Relaxed surfaces of ZrW2 (Fd-3m)

Miller indices refer to the conventional cell with roughly a = 7.6 Å. A slab's termination, or an adsorbate's site, needn't be the most stable one. Unless it was free, the lattice is the bulk crystal's, which may come from another functional.

A (111) slab (32 W and 16 Zr atoms), relaxed in r2SCAN:
48
Lattice="5.3964 0 0 0 9.3468 0 0 0 32.6245" pbc="T T F"
W 4.047 2.335 7.761
Zr 1.349 3.899 8.25
Zr 4.047 8.568 8.268
W 0.012 1.551 9.729
W 2.686 1.551 9.729
W 4.047 3.935 9.714
W 0.023 6.263 9.706
W 2.676 6.263 9.706
W 1.349 8.534 9.711
Zr 1.349 3.893 11.377
Zr 4.047 8.56 11.362
W 1.349 0.77 11.915
W 4.047 5.462 11.91
Zr 4.047 2.335 12.452
Zr 1.349 7.008 12.451
W 0.001 0 14.117
W 2.698 0 14.117
W 1.349 2.334 14.11
W 0.001 4.673 14.104
W 2.697 4.673 14.104
W 4.047 7.016 14.11
Zr 4.047 2.339 15.759
Zr 1.349 7.007 15.763
W 1.349 3.898 16.308
W 4.047 8.565 16.316
Zr 1.349 0.777 16.865
Zr 4.047 5.455 16.862
W 4.047 0.781 18.514
W 2.699 3.116 18.508
W 5.396 3.116 18.508
W 1.349 5.447 18.514
W 2.7 7.789 18.521
W 5.395 7.789 18.521
Zr 1.349 0.781 20.172
Zr 4.047 5.454 20.174
W 4.047 2.346 20.71
W 1.349 7 20.714
Zr 4.047 8.569 21.248
Zr 1.349 3.902 21.262
W 2.71 1.565 22.896
W 5.384 1.565 22.896
W 4.047 3.929 22.913
W 2.721 6.2 22.919
W 5.374 6.2 22.919
W 1.349 8.528 22.911
Zr 1.349 3.894 24.356
Zr 4.047 8.564 24.374
W 1.349 0.781 24.864

A (111) slab (16 W and 8 Zr atoms), relaxed in r2SCAN with the first 12 atoms held:
24
Lattice="5.3964 0 0 -2.6982 4.6734 0 0 0 32.0738" pbc="T T F"
W 4.047 0.779 11.906
Zr 1.349 2.337 12.457
W 0 0 14.109
W 2.698 0 14.109
W -1.349 2.337 14.109
Zr 1.349 2.337 15.761
W -1.349 3.895 16.312
Zr 4.047 0.779 16.863
W 1.349 0.779 18.515
W 0 3.116 18.515
W 2.698 3.116 18.515
Zr 4.047 0.779 20.168
W 1.349 2.337 7.738
Zr -1.349 3.895 8.213
W -0.008 1.553 9.711
W 2.706 1.553 9.711
W 1.349 3.904 9.711
Zr -1.349 3.895 11.374
W 1.349 2.337 20.715
Zr -1.349 3.895 21.255
W -0.022 1.545 22.908
W 2.72 1.545 22.908
W 1.349 3.92 22.908
Zr -1.349 3.895 24.32

A (110) slab (20 W and 10 Zr atoms), relaxed in r2SCAN with the first 12 atoms held:
30
Lattice="5.3964 0 0 0 7.6316 0 0 0 27.1419" pbc="T T F"
W 4.047 1.908 11.547
W 1.349 5.724 11.547
Zr 1.349 0.954 12.896
W 0 3.816 12.896
W 2.698 3.816 12.896
Zr 4.047 6.678 12.896
W 4.047 1.908 14.245
W 1.349 5.724 14.245
W 0 0 15.595
W 2.698 0 15.595
Zr 1.349 2.862 15.595
Zr 4.047 4.77 15.595
Zr 1.349 1.022 7.635
W 0 3.816 7.633
W 2.698 3.816 7.633
Zr 4.047 6.609 7.635
W 4.047 1.924 8.829
W 1.349 5.707 8.829
W 0 0 10.176
W 2.698 0 10.176
Zr 1.349 2.878 10.195
Zr 4.047 4.753 10.195
W 4.047 1.907 16.955
W 1.349 5.724 16.955
Zr 1.349 0.953 18.25
Zr 4.047 6.679 18.25
W 0 3.816 18.334
W 2.698 3.816 18.334
W 4.047 1.852 19.433
W 1.349 5.78 19.433

A (311) slab (40 W and 20 Zr atoms), relaxed in r2SCAN:
60
Lattice="9.3468 0 0 3.1156 10.3333 0 0 0 26.5051" pbc="T T F"
W 5.44 5.405 7.734
Zr 8.64 1.632 8.473
Zr 10.143 6.792 8.47
W 3.174 4.716 8.734
W 7.703 4.726 8.718
W 3.942 7.224 8.724
W 4.651 9.935 8.741
W 2.292 2.072 8.754
W 9.335 9.88 8.812
Zr 5.473 2.675 9.036
Zr 6.972 7.674 9.037
W 10.11 3.998 9.734
W 11.712 9.146 9.767
Zr 3.905 0.233 10.659
Zr 5.451 5.402 10.741
W 7.022 0.716 10.927
W 3.112 3.268 10.943
W 9.353 8.441 10.918
W 7.786 3.294 10.961
W 8.566 5.864 10.956
W 4.683 8.471 10.954
Zr 2.337 6.339 11.242
Zr 0.781 1.172 11.253
W 5.462 2.584 12.118
W 7.019 7.747 12.109
Zr 10.118 3.994 12.949
Zr 11.675 9.16 12.965
W 3.113 1.871 13.241
W 9.352 7.055 13.247
W 7.784 1.87 13.258
W 3.895 4.462 13.253
W 4.676 7.053 13.264
W 5.452 9.629 13.253
Zr 8.577 10.097 13.54
Zr 7.018 4.931 13.556
W 0.77 1.178 14.396
W 2.327 6.341 14.387
Zr 5.452 2.586 15.263
Zr 7.008 7.752 15.253
W 8.57 3.06 15.549
W 9.349 5.63 15.544
W 3.106 0.454 15.551
W 7.783 0.483 15.587
W 4.677 5.656 15.562
W 10.114 8.208 15.578
Zr 2.338 3.522 15.764
Zr 3.884 8.691 15.846
W 8.539 10.111 16.738
W 7.025 4.926 16.771
Zr 0.817 1.25 17.468
Zr 2.316 6.249 17.469
W 10.917 9.378 17.693
W 3.847 1.701 17.781
W 4.615 4.208 17.772
W 9.433 4.198 17.787
W 5.497 6.853 17.752
W 6.254 9.323 17.764
Zr 6.993 2.133 18.035
Zr 8.496 7.292 18.032
W 2.349 3.519 18.771

A (100) slab (32 W and 16 Zr atoms), relaxed in r2SCAN:
48
Lattice="5.3964 0 0 0 10.7928 0 0 0 30.2633" pbc="T T F"
W 1.452 6.745 7.714
W 3.944 6.745 7.714
Zr 2.698 4.132 8.556
Zr 2.698 9.359 8.556
W 0 5.373 9.416
W 0 8.118 9.416
W 0 0.048 9.459
W 0 2.65 9.459
Zr 2.698 1.349 10.383
Zr 2.698 6.745 10.436
W 1.352 4.029 11.307
W 4.044 4.029 11.307
W 1.352 9.462 11.307
W 4.044 9.462 11.307
Zr 0 1.349 12.266
Zr 0 6.745 12.283
W 2.698 0.005 13.228
W 2.698 2.693 13.228
W 2.698 5.384 13.224
W 2.698 8.106 13.224
Zr 0 4.043 14.175
Zr 0 9.448 14.175
W 1.351 1.349 15.139
W 4.046 1.349 15.139
W 1.348 6.745 15.124
W 4.049 6.745 15.124
Zr 2.698 4.052 16.088
Zr 2.698 9.439 16.088
W 0 2.71 17.039
W 0 5.402 17.035
W 0 8.089 17.035
W 0 10.781 17.039
Zr 2.698 1.349 17.98
Zr 2.698 6.745 17.998
W 1.346 4.066 18.956
W 4.051 4.066 18.956
W 1.346 9.425 18.956
W 4.051 9.425 18.956
Zr 0 1.349 19.827
Zr 0 6.745 19.881
W 2.698 2.721 20.847
W 2.698 5.445 20.804
W 2.698 8.046 20.804
W 2.698 10.77 20.847
Zr 0 3.963 21.707
Zr 0 9.528 21.707
W 1.246 1.349 22.549
W 4.15 1.349 22.549

A (331) slab (48 W and 24 Zr atoms), relaxed in r2SCAN:
72
Lattice="10.7928 0 0 2.6982 11.7611 0 0 0 25.5049" pbc="T T F"
W 4.045 2.879 7.738
Zr 9.448 7.525 7.921
Zr 4.046 7.612 7.901
W 2.691 4.984 8.422
W 5.408 4.986 8.424
W 8.115 4.972 8.481
W 10.778 4.969 8.483
W 4.08 10.828 8.553
W 9.411 10.836 8.564
Zr 1.4 2.185 9.087
Zr 6.693 2.187 9.088
W 6.761 7.049 9.255
W 12.128 7.041 9.263
Zr 4.051 0.333 9.533
Zr 9.437 0.257 9.538
W 9.445 3.41 10.093
W 2.687 9.254 10.09
W 5.405 9.253 10.089
W 8.089 9.256 10.098
W 10.801 9.259 10.101
W 4.046 3.419 10.17
Zr 4.047 6.495 10.807
Zr 9.445 6.474 10.821
W 4.044 11.45 10.997
W 9.446 11.456 11.001
Zr 1.351 4.647 11.223
Zr 6.744 4.651 11.221
W 2.689 1.864 11.895
W 5.405 1.868 11.896
W 8.099 1.859 11.855
W 10.787 1.854 11.852
W 6.743 7.751 11.875
W 12.145 7.75 11.878
Zr 6.747 10.829 12.541
Zr 12.14 10.823 12.537
W 9.445 4.012 12.746
W 4.046 4.035 12.759
Zr 4.049 8.986 12.968
Zr 9.442 8.979 12.963
W 1.346 0.297 13.627
W 6.748 0.296 13.63
W 8.086 6.18 13.609
W 10.802 6.183 13.61
W 2.704 6.193 13.653
W 5.392 6.188 13.65
Zr 1.347 3.401 14.282
Zr 6.747 3.396 14.284
W 6.743 8.352 14.504
W 12.145 8.358 14.508
Zr 4.046 1.573 14.684
Zr 9.444 1.552 14.698
W 9.445 4.628 15.335
W 4.046 4.637 15.412
W 5.388 10.549 15.404
W 2.709 10.554 15.415
W 8.1 10.552 15.407
W 10.784 10.555 15.416
Zr 9.44 7.714 15.972
Zr 4.053 7.79 15.967
W 1.363 1.006 16.241
W 6.73 0.998 16.25
Zr 6.798 5.861 16.417
Zr 12.091 5.862 16.418
W 6.778 8.972 16.941
W 2.713 3.078 17.022
W 5.376 3.075 17.024
W 12.109 8.98 16.952
W 8.083 3.061 17.081
W 10.8 3.063 17.083
Zr 9.445 0.435 17.603
Zr 4.043 0.522 17.584
W 9.446 5.168 17.767

A (210) slab (24 W and 12 Zr atoms), relaxed in r2SCAN with the first 15 atoms held:
36
Lattice="7.6316 0 0 -3.8158 8.5324 0 0 0 24.8123" pbc="T T F"
Zr 2.862 4.693 10.486
W 0 3.413 10.913
W 1.908 7.679 10.913
Zr 4.77 2.133 11.34
W 0 0.853 11.766
W -1.908 5.119 11.766
Zr -0.954 8.106 12.193
W 1.908 2.56 12.619
W 3.816 6.826 12.619
Zr 0.954 5.546 13.046
W 5.724 0 13.473
W 3.816 4.266 13.473
Zr -0.954 2.986 13.899
W 3.816 1.706 14.326
W -1.908 5.973 14.326
W 1.948 0.96 7.726
W 3.642 5.068 7.697
Zr 1.027 3.833 8.064
W 3.843 2.619 8.39
W 1.977 6.766 8.447
Zr 6.709 1.271 8.851
W 5.689 4.238 9.217
W 0.045 8.525 9.183
Zr -2.846 7.247 9.622
W -0.023 5.955 10.023
W 1.923 1.706 10.089
Zr 0.942 0.443 14.749
W 1.886 3.408 15.231
W 0.047 7.675 15.217
Zr 2.884 6.4 15.552
W 5.725 0.938 16.003
W 0.012 5.075 16.004
Zr 4.81 3.818 16.308
W -0.1 2.605 16.717
W -1.856 6.891 16.663
Zr 2.905 1.288 17.078

A (211) slab (28 W and 14 Zr atoms), relaxed in r2SCAN with the first 14 atoms held:
42
Lattice="5.3964 0 0 0 13.2184 0 0 0 25.9046" pbc="T T F"
W 0 11.015 11.395
W 2.698 11.015 11.395
Zr 4.047 0.551 12.173
W 1.349 2.203 12.173
Zr 4.047 3.855 12.173
W 4.047 8.812 12.173
W 0 6.609 12.952
W 2.698 6.609 12.952
W 1.349 4.406 13.731
Zr 1.349 9.363 13.731
W 4.047 11.015 13.731
Zr 1.349 12.668 13.731
W 0 2.203 14.51
W 2.698 2.203 14.51
W 4.047 2.378 7.709
Zr 1.349 4.029 7.704
W 0.098 6.637 8.402
W 2.6 6.637 8.402
W 4.047 4.486 9.056
Zr 4.047 9.369 9.123
W 1.349 10.942 9.214
Zr 4.047 12.665 9.157
W 0.006 2.226 9.838
W 2.692 2.226 9.838
W 1.349 0.005 10.583
W 4.047 6.637 10.615
Zr 1.349 8.277 10.64
Zr 1.349 4.975 10.669
Zr 4.047 4.971 15.246
W 1.349 6.607 15.265
Zr 4.047 8.272 15.252
W 4.047 0.005 15.366
W 0.013 10.999 16.077
W 2.685 10.999 16.077
Zr 1.349 0.519 16.747
W 4.047 2.32 16.797
Zr 1.349 3.898 16.792
W 1.349 8.823 16.824
W 2.75 6.62 17.521
W 5.344 6.62 17.521
W 4.047 4.445 18.141
Zr 4.047 9.312 18.166
